Relaxed crystal structures

C2F4 (P21/c), relaxed in r2SCAN+rVV10:
{"group": "P2_1/c", "cell": {"a": 4.321, "b": 5.921, "c": 6.136, "beta": 117.64}, "sites": [["C", "4e", 0.1198, 0.03, 0.111], ["F", "4e", 0.099, 0.518, 0.8135], ["F", "4e", 0.4019, 0.1463, 0.1522]]}

(CH4)8(CS2) (C2), relaxed in r2SCAN+rVV10:
{"group": "C2", "cell": {"a": 12.156, "b": 6.075, "c": 11.769, "beta": 91.13}, "sites": [["C", "2a", 0, 0, 0], ["S", "4c", 0.0372, -0.0001, 0.1266], ["C", "4c", 0.1448, -0.0021, 0.4399], ["C", "4c", 0.2571, 0.0025, 0.7459], ["C", "4c", 0.3469, 0.0027, 0.0512], ["C", "4c", 0.4446, -0.0128, 0.35], ["H", "4c", 0.1196, 0.116, 0.5041], ["H", "4c", 0.1819, 0.0847, 0.3692], ["H", "4c", 0.2049, 0.8846, 0.4773], ["H", "4c", 0.0729, 0.9061, 0.4095], ["H", "4c", 0.2273, 0.1171, 0.8096], ["H", "4c", 0.2936, 0.0936, 0.6763], ["H", "4c", 0.3191, 0.8954, 0.785], ["H", "4c", 0.1886, 0.9038, 0.7131], ["H", "4c", 0.3111, 0.1236, 0.1082], ["H", "4c", 0.3754, 0.0846, 0.975], ["H", "4c", 0.4161, 0.9223, 0.0943], ["H", "4c", 0.2849, 0.8805, 0.0274], ["H", "4c", 0.4145, 0.0794, 0.4226], ["H", "4c", 0.4726, 0.1009, 0.285], ["H", "4c", 0.5131, 0.8829, 0.3775], ["H", "4c", 0.3785, 0.8856, 0.3146]]}

(CH4)12(CSe2) (C2), relaxed in r2SCAN+rVV10:
{"group": "C2", "cell": {"a": 19.945, "b": 6.025, "c": 11.994, "beta": 120.35}, "sites": [["C", "2a", 0, 0, 0], ["Se", "4c", 0.0342, -0.0001, 0.1611], ["C", "4c", 0.1031, -0.0028, 0.5224], ["C", "4c", 0.1784, -0.0014, 0.888], ["C", "4c", 0.2567, 0.0057, 0.2539], ["C", "4c", 0.3198, 0.0158, 0.6104], ["C", "4c", 0.386, 0.0004, 0.9638], ["C", "4c", 0.4673, -0.0135, 0.3225], ["H", "4c", 0.0829, 0.1078, 0.5713], ["H", "4c", 0.1289, 0.0947, 0.4771], ["H", "4c", 0.1466, 0.8843, 0.5927], ["H", "4c", 0.0539, 0.9022, 0.4491], ["H", "4c", 0.157, 0.1063, 0.9362], ["H", "4c", 0.201, 0.0988, 0.8385], ["H", "4c", 0.2247, 0.8937, 0.9595], ["H", "4c", 0.1309, 0.8951, 0.8178], ["H", "4c", 0.234, 0.1192, 0.2978], ["H", "4c", 0.2808, 0.1001, 0.2048], ["H", "4c", 0.3021, 0.903, 0.3289], ["H", "4c", 0.2096, 0.9007, 0.184], ["H", "4c", 0.2938, 0.1136, 0.6554], ["H", "4c", 0.3445, 0.1259, 0.5683], ["H", "4c", 0.3657, 0.912, 0.6838], ["H", "4c", 0.2754, 0.9116, 0.5348], ["H", "4c", 0.361, 0.115, 0.0032], ["H", "4c", 0.4036, 0.0912, 0.9042], ["H", "4c", 0.4367, 0.9202, 0.0429], ["H", "4c", 0.3431, 0.8753, 0.905], ["H", "4c", 0.4436, 0.0903, 0.3689], ["H", "4c", 0.4842, 0.0899, 0.2662], ["H", "4c", 0.518, 0.8977, 0.3962], ["H", "4c", 0.4232, 0.8684, 0.2582]]}

(CH4)8(CS2) (C2), relaxed in r2SCAN+rVV10:
{"group": "C2", "cell": {"a": 5.428, "b": 5.869, "c": 26.662, "beta": 92.31}, "sites": [["C", "2a", 0, 0, 0], ["S", "4c", 0.1918, -0.0006, 0.0446], ["C", "4c", 0.6879, 0.0546, 0.1423], ["C", "4c", 0.2102, 0.0519, 0.2445], ["C", "4c", 0.728, 0.0471, 0.3468], ["C", "4c", 0.2424, 0.0434, 0.449], ["H", "4c", 0.852, 0.1617, 0.1428], ["H", "4c", 0.5237, 0.1618, 0.1419], ["H", "4c", 0.6922, 0.9469, 0.1757], ["H", "4c", 0.6846, 0.9487, 0.1087], ["H", "4c", 0.3744, 0.1589, 0.2445], ["H", "4c", 0.0458, 0.1586, 0.2447], ["H", "4c", 0.2174, 0.9447, 0.2779], ["H", "4c", 0.2031, 0.9454, 0.211], ["H", "4c", 0.8924, 0.1539, 0.347], ["H", "4c", 0.5638, 0.154, 0.3466], ["H", "4c", 0.7338, 0.9404, 0.3803], ["H", "4c", 0.7222, 0.9401, 0.3134], ["H", "4c", 0.4068, 0.1502, 0.4492], ["H", "4c", 0.0781, 0.1504, 0.4488], ["H", "4c", 0.2481, 0.9367, 0.4825], ["H", "4c", 0.2366, 0.9364, 0.4155]]}

CH4 (I-42m), relaxed in r2SCAN+rVV10:
{"group": "I-42m", "cell": {"a": 3.855, "c": 5.828}, "sites": [["C", "2a", 0, 0, 0], ["H", "8i", 0.1636, 0.1636, 0.1076]]}

(CH4)8(CS2) (P1), relaxed in r2SCAN+rVV10:
{"group": "P1", "cell": {"a": 4.001, "b": 10.675, "c": 10.915, "alpha": 74.28, "beta": 74.25, "gamma": 91.01}, "sites": [["C", "1a", 0, 0, 0], ["S", "1a", 0.2273, 0.1294, 0.9151], ["S", "1a", 0.7713, 0.8706, 0.0844], ["C", "1a", 0.9171, 0.432, 0.7157], ["C", "1a", 0.5459, 0.7466, 0.5016], ["C", "1a", 0.1624, 0.0556, 0.3002], ["C", "1a", 0.7445, 0.3614, 0.1025], ["C", "1a", 0.3595, 0.6605, 0.893], ["C", "1a", 0.9383, 0.9621, 0.6859], ["C", "1a", 0.5557, 0.2644, 0.4928], ["C", "1a", 0.176, 0.569, 0.2921], ["H", "1a", 0.1972, 0.4391, 0.7033], ["H", "1a", 0.7765, 0.4088, 0.821], ["H", "1a", 0.8467, 0.5252, 0.6628], ["H", "1a", 0.8497, 0.3552, 0.6754], ["H", "1a", 0.8261, 0.7522, 0.4889], ["H", "1a", 0.4055, 0.7244, 0.6068], ["H", "1a", 0.4791, 0.8403, 0.448], ["H", "1a", 0.4735, 0.6699, 0.4624], ["H", "1a", 0.4449, 0.0666, 0.2809], ["H", "1a", 1.0359, 0.0406, 0.4057], ["H", "1a", 0.0806, 0.1437, 0.2426], ["H", "1a", 0.0884, 0.9715, 0.2714], ["H", "1a", 1.0284, 0.3661, 0.0767], ["H", "1a", 0.6358, 0.338, 0.21], ["H", "1a", 0.6675, 0.4556, 0.0554], ["H", "1a", 0.6468, 0.2853, 0.0679], ["H", "1a", 0.6439, 0.6693, 0.8624], ["H", "1a", 0.2629, 0.6395, 0.0007], ["H", "1a", 0.2693, 0.7521, 0.8465], ["H", "1a", 0.2613, 0.5812, 0.8628], ["H", "1a", 0.219, 0.9657, 0.672], ["H", "1a", 0.8, 0.9288, 0.7916], ["H", "1a", 0.8709, 0.0597, 0.6433], ["H", "1a", 0.8627, 0.8946, 0.6368], ["H", "1a", 0.8397, 0.2724, 0.468], ["H", "1a", 0.4433, 0.2279, 0.6002], ["H", "1a", 0.4703, 0.3604, 0.4569], ["H", "1a", 0.469, 0.1964, 0.4465], ["H", "1a", 0.4596, 0.5722, 0.268], ["H", "1a", 1.0618, 0.533, 0.3994], ["H", "1a", 0.1014, 0.6671, 0.2565], ["H", "1a", 0.0809, 0.5037, 0.2449]]}
